Relaxed structures from a DFT study of these cases:
- a Si dangling bond (backed by two Si and one O) with added SH near the interface of HfO2 on Si(001)
- a Si dangling bond (backed by two Si and one O) near the interface of HfO2 on Si(001)

They can include metastable forms and reference structures, such as a clean host or a free molecule. Learned potentials proposed many of the starting structures, and made any amorphous part.

A periodic cell (H4Hf39O90SSi104), relaxed in HSE06:
238
Lattice="10.8885 0 0 0 10.8885 0 -0.3885 -0.5417 31.6355" pbc="T T T"
O 1.306 9.343 0.184
O 1.166 4.132 0.303
Si 7.623 8.386 0.4
Si 0.148 10.484 0.406
Si 5.349 10.708 0.434
Si 2.39 3.073 0.557
Si 5.816 4.973 0.739
Si 10.856 5.187 0.661
Si 2.37 8.22 0.709
Si 7.424 3.18 0.765
Si 1.217 1.315 1.685
Si 9.308 9.485 1.697
Si 6.511 1.334 1.854
Si 9.285 4.032 1.932
Si 3.954 4.11 1.935
Si 6.674 6.799 1.903
Si 3.908 9.507 1.885
Si 1.118 6.744 1.981
Si 7.99 -0.021 3.111
Si 10.704 2.602 3.144
Si 2.527 0.017 3.178
Si 5.257 8.125 3.229
Si 10.599 8.151 3.199
Si 5.188 2.656 3.281
Si 2.564 5.441 3.278
Si 8.027 5.473 3.295
Si 9.327 1.305 4.534
Si 1.163 4.014 4.526
Si 1.128 9.522 4.51
Si 6.639 9.516 4.523
Si 3.845 1.317 4.626
Si 6.598 4.063 4.56
Si 3.885 6.808 4.62
Si 9.354 6.807 4.653
Si 5.26 -0.044 5.908
Si 10.667 -0.04 5.91
Si 2.492 2.693 5.946
Si 7.968 2.687 5.886
Si 5.238 5.412 5.938
Si 10.727 5.397 5.918
Si 2.484 8.168 5.906
Si 7.955 8.168 5.938
Si 9.325 4.048 7.242
Si 1.125 1.328 7.273
Si 6.606 1.332 7.269
Si 3.867 4.055 7.297
Si 1.169 6.775 7.289
Si 6.596 6.792 7.272
Si 3.873 9.5 7.253
Si 9.319 9.505 7.301
Si 2.51 -0.029 8.596
Si 5.238 2.684 8.635
Si 10.66 2.695 8.616
Si 7.974 5.422 8.588
Si 5.211 8.131 8.616
Si 10.675 8.128 8.642
Si 7.951 -0.024 8.651
Si 2.519 5.419 8.663
Si 3.842 1.319 9.974
Si 9.32 1.347 9.992
Si 1.118 4.048 9.986
Si 6.617 4.081 9.95
Si 3.892 6.778 10.013
Si 9.313 6.751 9.989
Si 1.173 9.5 9.969
Si 6.556 9.491 9.979
Si 5.18 -0.045 11.339
Si 10.711 -0.015 11.316
Si 2.467 2.67 11.326
Si 7.976 2.75 11.316
Si 5.259 5.397 11.345
Si 2.518 8.146 11.344
Si 7.898 8.086 11.307
Si 10.677 5.41 11.371
Si 9.305 9.47 12.548
Si 6.534 1.419 12.575
Si 3.836 4.035 12.638
Si 1.188 6.769 12.701
Si 1.144 1.33 12.757
Si 9.322 4.064 12.76
Si 6.588 6.738 12.758
Si 3.841 9.483 12.758
Si 7.938 0.023 13.755
Si 10.627 8.13 13.942
Si 5.147 2.681 14.007
Si 2.489 -0.033 14.146
Si -0.167 2.739 14.137
Si 2.586 5.405 14.059
Si 5.185 8.081 14.103
Si 7.954 5.387 14.155
Si 6.652 9.582 15.125
Si 9.209 1.296 15.229
Si 6.436 4.045 15.413
Si 9.436 6.743 15.426
Si 1.064 9.426 15.385
Si 3.914 1.296 15.505
Si 1.266 4.096 15.508
Si 3.878 6.717 15.58
Si 8.101 8.356 16.417
Si 7.529 2.307 16.501
Si 10.294 -0.272 16.55
Si 1.961 7.638 16.605
Si 5.512 -0.011 16.703
Si 0.335 5.877 16.745
Si 2.881 2.948 16.849
Si 5.09 5.201 17.053
O 6.593 1.149 17.228
O 9.158 9.501 17.191
O 6.971 7.687 17.325
O 4 4.002 17.511
S 8.422 3.708 17.805
O 4.988 9.932 17.948
O 10.58 0.434 18.013
H 2.201 8.08 17.996
O 2.326 2.274 18.226
O 0.109 5.495 18.297
H 9.309 2.908 18.441
O 5.692 5.76 18.465
Hf 5.982 7.987 19.035
Hf 9.244 10.229 19.318
O 7.734 8.979 19.423
Hf 1.035 1.381 19.471
O 1.698 10.292 19.542
O 3.921 7.899 19.575
Hf 3.708 10.008 19.712
O 10.616 2.833 19.811
O 8.13 0.914 19.897
O 8.652 6.15 19.888
O 4.373 1.065 19.967
Hf 10.188 4.875 20.014
O 6.026 2.986 20.111
Hf 3.997 3.169 20.258
O 10.126 8.751 20.329
Hf 6.902 4.915 20.438
O 2.53 4.556 20.513
O 5.514 9.712 20.624
O 6.557 7.074 20.694
O 10.522 0.372 20.784
Hf 6.296 0.87 20.807
O 8.606 3.81 20.823
O 4.869 5.049 21.048
O 2.131 1.975 21.069
Hf 3.375 6.612 21.138
Hf 8.4 7.832 21.165
Hf 9.257 2 21.439
Hf 0.884 9.581 21.49
O 0.411 5.285 21.586
O 1.558 7.652 21.591
O 2.973 10.072 21.635
O 7.629 9.93 21.905
O 7.355 1.908 22.227
O 4.061 2.9 22.276
Hf 1.724 3.812 22.322
O 4.475 7.662 22.317
O 9.191 6.378 22.442
O 6.936 4.965 22.501
O -0.153 2.818 22.581
O 5.264 0.468 22.662
Hf 3.221 0.86 22.755
Hf 5.719 9.122 22.777
O 3.089 5.457 22.948
O 10.237 8.76 22.883
Hf 0.209 6.783 23.025
Hf 5.064 4.554 23.23
O 7.445 7.971 23.222
O 1.133 -0.229 23.27
O 9.299 0.761 23.407
O 2.091 2.257 23.708
Hf 8.649 9.765 23.718
Hf 7.885 6.017 24.026
Hf 0.262 1.485 24.113
Hf 6.783 1.493 24.125
O 0.919 5.055 24.088
O 5.999 3.256 24.421
O 1.679 7.74 24.363
O 3.348 -0.266 24.499
O 5.784 5.996 24.532
O 6.704 10.358 24.45
O 5.008 8.586 24.77
O 9.982 6.657 24.859
Hf 2.659 6.007 24.971
O 3.704 4.263 25.105
O 8.59 4.432 25.238
Hf 1.698 9.588 25.278
O 5.146 1.336 25.611
O 0.292 2.869 25.563
O 8.897 9.624 25.71
O 0.782 0.413 25.813
O 8.015 1.521 25.774
Hf 10.563 4.815 25.79
O 7.699 7.068 25.836
Hf 4.818 10.27 25.912
Hf 5.725 7.256 26.114
Hf 4.418 3.01 26.409
O 3.707 6.843 26.507
O 1.458 5.683 26.572
Hf 9.457 7.784 26.578
O 0.383 8.731 26.739
O 3.088 9.5 26.797
Hf 7.847 3.291 26.87
O 5.983 4.173 26.923
O 6.26 9.187 27.066
Hf 8.059 -0.138 27.325
Hf 0.528 1.835 27.378
O 2.558 2.702 27.361
O 9.823 3.398 27.375
O 9.938 6.003 27.526
O 9.866 0.505 27.87
O 4.545 0.309 27.956
O 7.149 1.691 28.04
Hf 2.396 6.678 28.142
O 6.164 6.723 28.125
O 8.949 8.913 28.218
O 1.475 0.227 28.569
O 3.727 5.28 28.684
Hf -0.03 9.732 28.703
O 4.779 2.94 28.796
O 7.867 4.32 28.756
Hf 3.157 9.94 28.82
Hf 5.899 4.878 28.904
Hf 10.145 4.64 29.034
O 1.674 8.473 29.008
O 0.58 2.991 29.098
O 6.971 -0.459 29.2
Hf 2.554 3.625 29.175
O 1.258 5.374 29.203
O 4.388 8.419 29.234
Hf 6.369 8.474 29.186
Hf 5.687 1.156 29.288
O 7.482 7.366 30.513
O 10.228 10.255 30.523
O 4.44 -0.043 30.644
O 2.779 2.442 30.771
O 5.379 4.852 30.816
H 7.25 2.302 30.921
O 9.791 5.127 30.92
H 2.636 7 31.192
O 6.075 9.018 31.601
